Relaxed structures from a DFT study of a C dangling bond (backed by three C, a C on a Si site of the top layer) near the interface of SiO2 on the polar faces of 4H-SiC (model 4)

They can include metastable forms and reference structures, such as a clean host or a free molecule. Learned potentials proposed many of the starting structures, and made any amorphous part.

A reaction's end (C92H9O62SSi118, net moment 1 μB), relaxed in r2SCAN:
282
Lattice="11.0972 0 0 -0.4268 11.089 0 -0.2095 -0.4619 25.8273" pbc="T T T"
C 8.888 4.112 0.649
C 10.215 9.209 0.552
C 1.648 0.387 0.704
C 9.739 1.116 0.714
C 6.716 1.913 0.684
C 0.766 3.323 0.703
C 7.179 9.961 0.688
C 4.183 10.659 0.737
C 3.771 2.568 0.822
C 5.922 4.711 0.807
C 2.947 5.527 0.771
C -0.044 6.272 0.754
C 8.045 7.027 0.79
C 5.072 7.73 0.82
C 2.184 8.554 0.756
Si 6.316 0.148 1.254
Si 0.352 1.602 1.336
Si 8.452 2.364 1.296
Si 2.481 3.81 1.349
Si 10.597 4.562 1.337
Si 1.679 6.781 1.296
Si 9.769 7.514 1.304
Si 0.806 9.741 1.304
Si 8.922 10.454 1.257
Si 3.35 0.835 1.369
Si 7.628 5.298 1.369
Si 4.644 6.001 1.357
Si 6.77 8.233 1.379
Si 5.446 3.051 1.51
Si 3.842 8.965 1.507
C 6.346 0.123 3.192
C 0.36 1.592 3.226
C 8.467 2.342 3.208
C 2.487 3.806 3.248
C 10.6 4.551 3.23
C 1.659 6.783 3.211
C 9.761 7.517 3.211
C 0.793 9.718 3.207
C 8.91 10.455 3.179
C 3.352 0.84 3.258
C 5.473 3.054 3.343
C 7.621 5.288 3.258
C 4.652 6.011 3.258
C 6.772 8.251 3.262
C 3.806 8.979 3.341
Si 9.747 1.098 3.834
Si -0.057 6.284 3.84
Si 10.18 9.232 3.842
Si 7.198 9.98 3.841
Si 1.638 0.355 3.858
Si 6.775 1.827 3.88
Si 3.755 2.567 3.903
Si 0.78 3.318 3.861
Si 8.9 4.055 3.867
Si 5.921 4.792 3.904
Si 2.928 5.535 3.857
Si 8.058 7.018 3.866
Si 5.081 7.736 3.908
Si 2.072 8.491 3.875
Si 4.224 10.72 3.888
C 1.637 0.357 5.746
C 9.743 1.096 5.733
C 0.777 3.313 5.746
C 2.922 5.535 5.744
C -0.066 6.276 5.733
C 10.174 9.235 5.735
C 7.191 9.978 5.74
C 6.77 1.831 5.767
C 3.766 2.57 5.775
C 8.896 4.049 5.754
C 5.917 4.792 5.778
C 8.047 7.012 5.754
C 5.066 7.746 5.78
C 2.063 8.494 5.756
C 4.214 10.716 5.769
Si 8.045 0.603 6.394
Si 5.06 1.344 6.405
Si 2.056 2.087 6.386
Si 10.171 2.817 6.387
Si 7.195 3.556 6.402
Si 4.2 4.3 6.384
Si 1.21 5.04 6.367
Si 9.325 5.776 6.377
Si 6.339 6.516 6.402
Si 3.349 7.257 6.383
Si 0.354 8 6.375
Si 8.466 8.742 6.375
Si 5.49 9.48 6.398
Si 2.498 10.22 6.383
Si 10.596 10.959 6.372
C 11.02 -0.124 8.266
C 8.036 0.603 8.291
C 5.055 1.339 8.299
C 2.056 2.094 8.271
C 10.167 2.815 8.291
C 7.191 3.556 8.3
C 4.2 4.293 8.265
C 1.208 5.038 8.253
C 9.315 5.774 8.269
C 6.322 6.514 8.285
C 3.344 7.254 8.27
C 0.349 8 8.269
C 8.456 8.74 8.269
C 5.482 9.479 8.299
C 2.494 10.22 8.275
Si 1.637 0.372 8.882
Si 9.734 1.089 8.925
Si 6.759 1.834 8.931
Si 3.768 2.573 8.892
Si 0.775 3.326 8.905
Si 8.9 4.054 8.925
Si 5.899 4.784 8.905
Si 2.919 5.519 8.875
Si -0.071 6.263 8.879
Si 8.027 7.008 8.885
Si 5.045 7.752 8.913
Si 2.066 8.488 8.883
Si 10.162 9.243 8.881
Si 7.19 9.973 8.927
Si 4.197 10.703 8.932
C 2.92 5.504 10.744
C 1.634 0.382 10.751
C 9.718 1.087 10.83
C 6.752 1.835 10.828
C 3.765 2.564 10.767
C 0.768 3.332 10.801
C 8.899 4.059 10.83
C 5.888 4.778 10.791
C -0.069 6.26 10.752
C 8.017 7.005 10.755
C 5.038 7.754 10.808
C 2.063 8.48 10.759
C 10.163 9.246 10.757
C 7.186 9.975 10.829
C 4.191 10.697 10.843
Si 9.742 7.503 11.32
Si 0.789 9.739 11.338
Si 3.334 0.863 11.43
Si 0.336 1.599 11.395
Si 5.447 3.052 11.437
Si 2.495 3.781 11.408
Si 7.589 5.28 11.415
Si 4.604 6.018 11.397
Si 1.649 6.736 11.354
Si 6.757 8.247 11.422
Si 6.332 0.114 11.479
Si 8.452 2.343 11.476
Si 10.604 4.574 11.487
Si 3.739 8.964 11.47
Si 8.894 10.437 11.499
C 9.736 7.499 13.136
C 0.302 1.603 13.247
C 1.686 6.672 13.202
C 0.83 9.778 13.171
C 2.622 3.635 13.338
C 7.546 5.267 13.301
C 4.582 6.022 13.273
C 6.765 8.243 13.312
C 6.33 0.119 13.387
C 3.364 1.032 13.385
C 8.413 2.364 13.393
C 5.255 2.997 13.381
C 3.715 8.965 13.436
C 10.633 4.596 13.491
C 8.902 10.407 13.514
C 3.745 2.558 13.609
Si 8.084 7.011 13.814
Si 1.592 0.393 13.86
Si 5.788 4.768 13.91
Si 2.923 5.439 13.898
Si -0.015 6.467 13.932
Si 5.076 7.708 13.92
Si 1.886 8.413 13.918
Si 10.335 9.098 13.927
Si 9.713 1.108 13.964
Si 6.692 1.864 14.028
Si 0.826 3.257 13.961
Si 8.845 4.109 14.023
Si 4.176 10.734 13.969
Si 7.134 9.935 14.057
C 0.363 8.01 15.144
O 8.43 6.987 15.424
O 1.183 0.289 15.465
O 5.649 4.917 15.541
O 2.825 5.404 15.538
O 5.388 7.528 15.532
O 9.871 1.247 15.607
O 0.767 2.964 15.596
O 4.29 10.539 15.601
O 6.891 1.979 15.657
O 8.613 4.362 15.654
O 6.827 9.883 15.703
Si 0.292 1.49 16.145
H 0.36 8.077 16.225
Si 8.467 5.763 16.492
Si 5.626 6.24 16.504
S 3.455 1.62 16.623
Si 5.508 10.212 16.626
H 3.051 0.44 17.098
Si 2.932 5.546 17.147
Si 6.79 1.89 17.273
H 2.525 2.299 17.292
O 7.056 6.051 17.298
O 9.8 5.782 17.398
O 1.465 6.133 17.541
O 4.319 6.356 17.463
O 6.236 0.407 17.555
O 0.403 1.429 17.732
O 5.789 3.046 17.781
O 4.938 9.207 17.789
O 3.287 4.212 18.003
O 8.128 1.941 18.219
Si -0.007 6.245 18.239
O -0.325 7.801 18.59
Si 4.576 3.523 18.741
Si 0.235 0.907 19.246
O 10.505 10.412 19.217
Si 4.618 9.652 19.329
O 3.969 -0.229 19.445
O 3.883 2.361 19.588
O 0.071 5.271 19.551
Si 0.002 8.976 19.654
Si 8.539 1.978 19.804
O 5.393 4.446 19.813
O 1.604 9.051 19.787
O 10.164 1.826 19.899
O 1.652 1.026 20.02
O 5.986 10.053 20.026
Si 3.265 1.02 20.183
O 2.274 6.508 20.232
O 4.053 8.409 20.211
O 7.92 3.386 20.368
Si 2.554 8.055 20.642
O 8.01 0.775 20.772
Si 1.116 5.481 20.754
Si 6.466 3.906 20.912
O 8.268 9.268 20.942
O -0.497 8.49 21.117
Si 7.102 10.362 21.108
O 1.846 4.178 21.388
O 5.837 2.591 21.613
O 8.599 6.747 21.743
O 3.657 1.074 21.768
Si 9.169 8.26 21.81
O 6.596 5.109 21.975
O 0.423 6.188 22.036
O 2.169 8.226 22.224
Si 4.588 2.159 22.523
O 6.58 10.079 22.619
Si 7.535 6.113 22.797
Si 2.464 4.378 22.895
O 3.801 3.508 22.954
Si 1.412 7.032 23.042
O 2.635 5.957 23.31
O 6.665 7.383 23.402
O 9.19 8.569 23.415
Si 6.266 8.951 23.744
O 5.213 1.535 23.891
O 8.301 5.199 23.936
O 4.657 9.031 23.948
O 7.658 2.566 24.045
O 2.979 -0.351 24.138
O 1.018 1.433 24.102
O 10.129 3.233 24.092
O 1.474 3.932 24.067
O -0.012 10.061 24.071
O 0.339 7.469 24.177
Si 10.383 8.682 24.518
Si 8.671 3.729 24.59
Si 1.484 0.002 24.676
Si 0.487 2.844 24.684
Si 6.279 2.279 24.859
Si 3.477 9.621 24.871
O 7.05 9.479 25.062
O 5.743 3.837 25.215
O 2.463 8.322 25.194
H 9.532 0.663 25.441
H 2.775 5.074 25.508
H -0.26 5.793 25.487
H 7.795 6.567 25.528
H 3.627 2.118 25.556
H 4.804 7.273 25.554

A reaction's end (C92H9O62SSi118, net moment 1 μB), relaxed in r2SCAN:
282
Lattice="11.0972 0 0 -0.4268 11.089 0 -0.2095 -0.4619 25.8273" pbc="T T T"
C 10.218 9.21 0.555
C 1.651 0.388 0.71
C 9.742 1.117 0.719
C 6.717 1.912 0.69
C 0.768 3.324 0.71
C 8.89 4.112 0.652
C 7.181 9.96 0.691
C 4.185 10.659 0.742
C 3.773 2.569 0.829
C 5.924 4.711 0.811
C 2.95 5.528 0.776
C -0.04 6.274 0.76
C 8.049 7.028 0.793
C 5.074 7.731 0.826
C 2.186 8.554 0.765
Si 6.318 0.147 1.26
Si 0.356 1.603 1.343
Si 8.455 2.365 1.301
Si 10.599 4.563 1.343
Si 1.683 6.782 1.304
Si 9.774 7.516 1.308
Si 0.809 9.742 1.311
Si 8.925 10.454 1.26
Si 3.353 0.836 1.376
Si 2.484 3.812 1.356
Si 7.632 5.299 1.373
Si 4.647 6.002 1.362
Si 6.773 8.234 1.384
Si 5.449 3.052 1.517
Si 3.845 8.966 1.515
C 6.351 0.125 3.198
C 0.367 1.595 3.234
C 8.474 2.345 3.214
C 10.607 4.554 3.237
C 1.665 6.787 3.219
C 9.769 7.521 3.217
C 0.799 9.722 3.215
C 8.916 10.458 3.184
C 3.357 0.843 3.266
C 5.479 3.055 3.35
C 2.493 3.81 3.255
C 7.627 5.29 3.263
C 4.657 6.014 3.264
C 6.778 8.253 3.267
C 3.812 8.983 3.348
Si 9.754 1.1 3.841
Si -0.049 6.288 3.847
Si 10.188 9.236 3.849
Si 7.206 9.983 3.846
Si 1.645 0.359 3.867
Si 6.782 1.83 3.885
Si 3.76 2.571 3.911
Si 0.786 3.321 3.87
Si 8.907 4.058 3.873
Si 5.926 4.794 3.909
Si 2.934 5.539 3.865
Si 8.066 7.021 3.871
Si 5.087 7.739 3.913
Si 2.078 8.495 3.883
Si 4.23 10.724 3.895
C 9.754 1.101 5.741
C -0.055 6.281 5.741
C 10.185 9.24 5.742
C 7.203 9.983 5.744
C 1.646 0.362 5.756
C 6.781 1.836 5.772
C 3.773 2.576 5.786
C 0.788 3.317 5.757
C 8.907 4.053 5.761
C 5.924 4.795 5.782
C 2.929 5.54 5.752
C 8.058 7.017 5.758
C 5.073 7.751 5.784
C 2.072 8.499 5.765
C 4.223 10.723 5.776
Si 8.056 0.609 6.401
Si 5.071 1.353 6.409
Si 2.065 2.088 6.401
Si 10.182 2.821 6.396
Si 7.205 3.562 6.406
Si 4.207 4.307 6.394
Si 1.221 5.044 6.378
Si 9.337 5.781 6.383
Si 6.349 6.519 6.399
Si 3.355 7.263 6.393
Si 0.364 8.006 6.386
Si 8.479 8.749 6.381
Si 5.501 9.486 6.399
Si 2.507 10.226 6.394
Si 10.607 10.964 6.383
C -0.063 -0.117 8.279
C 8.051 0.612 8.299
C 5.071 1.355 8.3
C 2.067 2.093 8.292
C 10.181 2.82 8.3
C 7.204 3.565 8.303
C 4.205 4.305 8.279
C 1.22 5.041 8.265
C 9.332 5.78 8.276
C 6.336 6.517 8.275
C 3.352 7.262 8.282
C 0.362 8.007 8.281
C 8.474 8.749 8.277
C 5.498 9.487 8.295
C 2.507 10.226 8.288
Si 1.648 0.368 8.909
Si 9.75 1.096 8.939
Si 6.776 1.845 8.938
Si 3.78 2.582 8.903
Si 0.788 3.329 8.923
Si 8.914 4.06 8.93
Si 5.91 4.793 8.906
Si 2.922 5.532 8.898
Si -0.054 6.269 8.89
Si 8.038 7.013 8.877
Si 5.064 7.756 8.899
Si 2.075 8.497 8.904
Si 10.181 9.253 8.899
Si 7.205 9.981 8.929
Si 4.217 10.719 8.923
C 8.024 7.01 10.738
C 1.648 0.371 10.791
C 9.74 1.093 10.846
C 6.776 1.852 10.836
C 3.78 2.576 10.777
C 0.784 3.336 10.822
C 8.916 4.066 10.832
C 5.898 4.788 10.788
C 2.917 5.521 10.779
C -0.049 6.27 10.765
C 5.064 7.756 10.779
C 2.082 8.494 10.787
C 10.185 9.256 10.781
C 7.204 9.986 10.83
C 4.219 10.721 10.817
Si 9.745 7.506 11.301
Si 3.357 0.871 11.427
Si 0.358 1.601 11.425
Si 5.463 3.063 11.443
Si 2.511 3.787 11.434
Si 7.602 5.286 11.401
Si 4.615 6.032 11.393
Si 1.652 6.765 11.41
Si 6.773 8.255 11.41
Si 3.793 8.986 11.421
Si 0.807 9.73 11.416
Si 6.353 0.132 11.479
Si 8.478 2.35 11.492
Si 10.617 4.584 11.493
Si 8.906 10.447 11.512
C 9.712 7.495 13.095
C 3.388 1.003 13.34
C 0.338 1.602 13.28
C 2.618 3.664 13.345
C 7.557 5.27 13.281
C 4.588 6.041 13.265
C 1.678 6.743 13.298
C 6.784 8.253 13.299
C 3.827 9 13.308
C 0.853 9.739 13.304
C 6.36 0.146 13.39
C 8.46 2.366 13.416
C 5.305 3.021 13.364
C 10.638 4.617 13.488
C 8.911 10.413 13.526
C 3.772 2.546 13.793
Si 8.075 7.011 13.794
Si 1.642 0.401 13.901
Si 5.811 4.797 13.882
Si 2.923 5.468 13.915
Si -0.068 6.488 13.947
Si 5.103 7.727 13.891
Si 2.13 8.482 13.931
Si 10.276 9.07 13.946
Si 4.212 10.738 13.942
Si 9.761 1.103 14.008
Si 6.734 1.88 14.044
Si 0.827 3.285 13.979
Si 8.857 4.121 14.024
Si 7.139 9.946 14.063
C -0.243 7.862 15.296
O 8.334 6.983 15.416
H 2.215 8.477 15.409
O 1.431 0.446 15.54
O 5.683 4.966 15.518
O 2.833 5.426 15.548
O 5.347 7.557 15.52
O 10.002 1.178 15.645
S 3.803 2.332 15.595
O 0.741 3.047 15.618
O 8.61 4.38 15.649
O 4.227 10.471 15.562
O 6.988 1.99 15.669
O 6.792 9.893 15.7
H 4.425 3.482 15.845
Si 0.406 1.548 16.189
H -0.011 7.999 16.341
Si 8.43 5.772 16.496
Si 5.607 6.28 16.503
Si 5.438 10.189 16.598
Si 2.898 5.551 17.156
Si 6.728 1.867 17.261
O 7.025 6.066 17.317
O 9.753 5.789 17.418
O 6.109 0.411 17.506
O 1.426 6.145 17.528
O 4.303 6.341 17.468
O 5.658 2.99 17.724
O 0.523 1.482 17.775
O 4.928 9.18 17.783
O 3.228 4.201 18
O 8.033 1.909 18.244
Si -0.04 6.234 18.248
O -0.364 7.78 18.629
Si 4.504 3.505 18.738
Si 0.24 0.902 19.249
O 10.501 10.407 19.175
Si 4.596 9.639 19.315
O 3.926 -0.263 19.429
O 3.799 2.293 19.486
O 0.065 5.244 19.546
Si -0.013 8.979 19.656
Si 8.506 1.956 19.808
O 5.357 4.396 19.802
O 1.59 9.026 19.777
O 10.13 1.806 19.858
O 5.956 10.075 20.016
O 1.607 0.975 20.112
Si 3.226 0.979 20.18
O 2.272 6.488 20.221
O 4.048 8.392 20.203
O 7.902 3.375 20.367
Si 2.548 8.039 20.63
Si 1.11 5.467 20.746
O 7.998 0.765 20.799
Si 6.449 3.895 20.905
O 8.232 9.248 20.936
O -0.51 8.534 21.135
Si 7.073 10.351 21.107
O 1.838 4.167 21.392
O 5.817 2.589 21.614
O 3.666 1.066 21.75
O 8.606 6.747 21.753
Si 9.157 8.269 21.816
O 6.586 5.118 21.945
O 0.416 6.19 22.019
O 2.167 8.218 22.212
Si 4.576 2.147 22.529
O 6.556 10.065 22.619
Si 7.529 6.106 22.788
Si 2.451 4.373 22.899
O 3.778 3.488 22.969
Si 1.403 7.03 23.029
O 2.626 5.954 23.302
O 6.66 7.372 23.404
O 9.179 8.582 23.421
Si 6.258 8.939 23.749
O 5.208 1.527 23.896
O 8.287 5.183 23.926
O 7.653 2.555 24.049
O 4.65 9.015 23.959
O 2.981 -0.354 24.141
O 1.036 1.44 24.109
O 10.122 3.215 24.099
O 1.452 3.948 24.072
O -0.015 10.069 24.078
O 0.332 7.473 24.165
Si 10.379 8.687 24.517
Si 8.666 3.72 24.591
Si 1.488 0.004 24.681
Si 0.484 2.843 24.691
Si 6.275 2.273 24.864
Si 3.475 9.617 24.878
O 7.045 9.473 25.064
O 5.742 3.833 25.22
O 2.457 8.323 25.203
H 9.538 0.666 25.447
H 2.776 5.077 25.513
H -0.253 5.795 25.492
H 7.8 6.568 25.531
H 3.628 2.12 25.563
H 4.806 7.274 25.561

A reaction's end (C92H9O62SSi118, net moment 1 μB), relaxed in HSE06:
282
Lattice="11.0972 0 0 -0.4268 11.089 0 -0.2095 -0.4619 25.8273" pbc="T T T"
C 10.216 9.209 0.565
C 1.647 0.388 0.726
C 9.737 1.119 0.73
C 6.712 1.916 0.699
C 0.764 3.326 0.721
C 8.886 4.116 0.665
C 7.177 9.96 0.686
C 3.77 2.569 0.843
C 5.921 4.711 0.818
C 2.945 5.529 0.79
C -0.042 6.277 0.773
C 8.045 7.028 0.808
C 5.069 7.732 0.839
C 2.187 8.558 0.769
C 4.182 10.66 0.759
Si 6.317 0.148 1.268
Si 8.45 2.368 1.31
Si 1.681 6.786 1.316
Si 9.769 7.516 1.321
Si 0.806 9.74 1.321
Si 8.92 10.453 1.266
Si 3.349 0.836 1.389
Si 0.35 1.604 1.353
Si 2.479 3.812 1.367
Si 10.595 4.565 1.353
Si 7.626 5.3 1.388
Si 4.644 6 1.373
Si 6.769 8.236 1.394
Si 5.445 3.053 1.529
Si 3.841 8.966 1.529
C 6.347 0.124 3.201
C 0.36 1.593 3.24
C 8.467 2.344 3.219
C 10.6 4.552 3.243
C 1.66 6.786 3.226
C 9.761 7.519 3.225
C 0.792 9.719 3.221
C 8.909 10.455 3.187
C 3.351 0.841 3.274
C 2.487 3.807 3.262
C 7.621 5.288 3.273
C 4.653 6.012 3.272
C 6.772 8.252 3.274
C 5.474 3.055 3.359
C 3.806 8.98 3.359
Si 9.746 1.098 3.842
Si -0.056 6.286 3.849
Si 1.638 0.356 3.868
Si 6.776 1.828 3.889
Si 3.755 2.568 3.914
Si 0.779 3.319 3.871
Si 8.9 4.056 3.877
Si 5.921 4.793 3.916
Si 2.928 5.536 3.867
Si 8.058 7.02 3.876
Si 5.082 7.737 3.918
Si 2.071 8.493 3.887
Si 10.18 9.234 3.852
Si 7.199 9.981 3.85
Si 4.226 10.721 3.898
C 9.743 1.097 5.739
C -0.066 6.277 5.739
C 10.174 9.236 5.741
C 7.192 9.979 5.746
C 1.637 0.358 5.753
C 6.772 1.831 5.774
C 3.767 2.57 5.784
C 0.777 3.314 5.753
C 8.897 4.049 5.761
C 5.918 4.793 5.787
C 2.922 5.535 5.751
C 8.047 7.013 5.761
C 5.067 7.747 5.787
C 2.064 8.495 5.765
C 4.216 10.717 5.776
Si 8.046 0.603 6.399
Si 5.061 1.345 6.41
Si 2.056 2.088 6.389
Si 10.172 2.817 6.391
Si 7.197 3.556 6.407
Si 4.202 4.3 6.388
Si 1.211 5.04 6.37
Si 9.326 5.776 6.38
Si 6.34 6.516 6.406
Si 3.35 7.258 6.387
Si 0.354 8.001 6.38
Si 8.467 8.743 6.378
Si 5.491 9.48 6.403
Si 2.499 10.222 6.388
Si 10.597 10.96 6.376
C 11.022 -0.122 8.266
C 8.037 0.603 8.292
C 5.058 1.339 8.3
C 2.057 2.096 8.271
C 10.169 2.814 8.292
C 7.193 3.556 8.301
C 4.203 4.292 8.265
C 1.21 5.038 8.252
C 9.316 5.773 8.269
C 6.323 6.514 8.287
C 3.346 7.254 8.27
C 0.35 8.001 8.269
C 8.457 8.741 8.269
C 5.484 9.479 8.3
C 2.497 10.221 8.276
Si 1.639 0.373 8.877
Si 9.735 1.089 8.925
Si 6.761 1.834 8.93
Si 3.77 2.573 8.889
Si 0.777 3.327 8.903
Si 8.902 4.054 8.924
Si 5.901 4.784 8.903
Si 2.921 5.518 8.87
Si -0.07 6.262 8.874
Si 8.028 7.008 8.881
Si 5.046 7.753 8.911
Si 2.068 8.489 8.879
Si 10.163 9.244 8.877
Si 7.191 9.973 8.926
Si 4.199 10.703 8.931
C 1.637 0.384 10.744
C 2.922 5.502 10.736
C -0.067 6.259 10.744
C 8.018 7.005 10.747
C 10.164 9.247 10.749
C 9.72 1.086 10.826
C 6.755 1.835 10.825
C 3.768 2.564 10.76
C 0.77 3.333 10.796
C 8.903 4.059 10.825
C 5.89 4.777 10.786
C 5.039 7.754 10.803
C 2.066 8.48 10.751
C 7.189 9.976 10.825
C 4.194 10.696 10.839
Si 1.651 6.735 11.341
Si 9.745 7.504 11.305
Si 0.791 9.74 11.325
Si 3.337 0.863 11.423
Si 0.339 1.599 11.385
Si 5.449 3.051 11.431
Si 2.498 3.78 11.4
Si 7.593 5.28 11.404
Si 4.606 6.017 11.387
Si 6.759 8.247 11.413
Si 6.334 0.114 11.473
Si 8.455 2.343 11.47
Si 10.608 4.575 11.481
Si 3.74 8.964 11.464
Si 8.896 10.436 11.495
C 9.738 7.5 13.117
C 0.305 1.603 13.234
C 1.692 6.669 13.184
C 0.835 9.781 13.154
C 2.63 3.628 13.326
C 7.548 5.266 13.287
C 4.584 6.021 13.259
C 6.767 8.243 13.3
C 6.333 0.119 13.378
C 3.369 1.039 13.374
C 8.417 2.365 13.384
C 5.252 2.994 13.37
C 3.713 8.963 13.425
C 10.64 4.599 13.477
C 8.906 10.403 13.504
C 3.749 2.557 13.589
Si 1.598 0.396 13.842
Si 8.088 7.01 13.797
Si 0.831 3.255 13.944
Si 5.79 4.767 13.891
Si 2.926 5.435 13.882
Si -0.011 6.47 13.909
Si 5.077 7.707 13.903
Si 1.886 8.411 13.893
Si 10.34 9.097 13.905
Si 9.719 1.106 13.95
Si 6.695 1.865 14.016
Si 8.852 4.112 14.007
Si 7.134 9.933 14.045
Si 4.177 10.734 13.955
C 0.368 8.009 15.114
O 1.19 0.287 15.445
O 8.444 6.988 15.402
O 5.655 4.92 15.519
O 2.825 5.402 15.52
O 5.39 7.526 15.512
O 9.882 1.241 15.589
O 6.896 1.976 15.645
O 0.773 2.957 15.577
O 8.626 4.371 15.634
O 4.29 10.537 15.585
O 6.82 9.876 15.688
Si 0.301 1.485 16.125
H 0.369 8.076 16.195
Si 8.476 5.769 16.471
Si 5.631 6.239 16.479
S 3.451 1.603 16.616
Si 5.503 10.207 16.611
H 3.046 0.429 17.099
Si 2.939 5.539 17.126
Si 6.789 1.88 17.258
H 2.524 2.295 17.275
O 7.063 6.057 17.268
O 9.805 5.788 17.383
O 4.325 6.351 17.435
O 6.24 0.399 17.535
O 1.472 6.119 17.529
O 0.406 1.421 17.714
O 5.782 3.03 17.761
O 4.928 9.216 17.782
O 3.3 4.209 17.982
O 8.115 1.932 18.217
Si 0.001 6.242 18.223
O -0.31 7.799 18.57
Si 4.581 3.514 18.724
Si 0.237 0.9 19.227
O 10.515 10.405 19.197
Si 4.612 9.652 19.325
O 3.969 -0.227 19.46
O 0.071 5.276 19.54
O 3.88 2.362 19.575
Si 0.001 8.97 19.64
Si 8.532 1.963 19.797
O 5.408 4.432 19.79
O 1.6 9.043 19.788
O 10.156 1.804 19.88
O 1.65 1.028 20.006
O 5.979 10.038 20.03
Si 3.262 1.028 20.183
O 2.269 6.502 20.235
O 4.044 8.405 20.197
O 7.921 3.371 20.364
Si 2.55 8.049 20.638
O 7.998 0.766 20.769
Si 1.104 5.485 20.751
Si 6.473 3.907 20.9
O 8.259 9.271 20.956
O -0.513 8.49 21.096
Si 7.088 10.357 21.114
O 1.817 4.181 21.395
O 5.834 2.607 21.616
O 3.652 1.1 21.766
O 8.598 6.755 21.759
Si 9.168 8.266 21.816
O 6.606 5.119 21.952
O 0.409 6.197 22.025
O 2.167 8.218 22.218
Si 4.585 2.181 22.522
O 6.563 10.071 22.624
Si 7.528 6.115 22.798
O 3.794 3.53 22.939
Si 2.446 4.378 22.895
Si 1.398 7.032 23.03
O 2.608 5.953 23.311
O 6.658 7.383 23.406
O 9.203 8.578 23.417
Si 6.256 8.947 23.754
O 5.204 1.568 23.896
O 8.279 5.196 23.943
O 4.65 9.031 23.975
O 0.996 1.425 24.129
O 7.656 2.567 24.071
O 10.125 3.248 24.114
O 1.479 3.911 24.075
O -0.006 10.059 24.093
O 2.978 -0.349 24.166
O 0.341 7.471 24.176
Si 10.388 8.681 24.527
Si 8.664 3.735 24.606
Si 1.482 0.002 24.7
Si 0.479 2.842 24.701
Si 6.273 2.289 24.877
Si 3.472 9.62 24.898
O 7.039 9.465 25.075
O 5.745 3.841 25.246
O 2.457 8.329 25.227
H 9.534 0.669 25.459
H 2.768 5.075 25.527
H -0.255 5.802 25.506
H 7.796 6.56 25.547
H 3.63 2.117 25.578
H 4.799 7.28 25.575
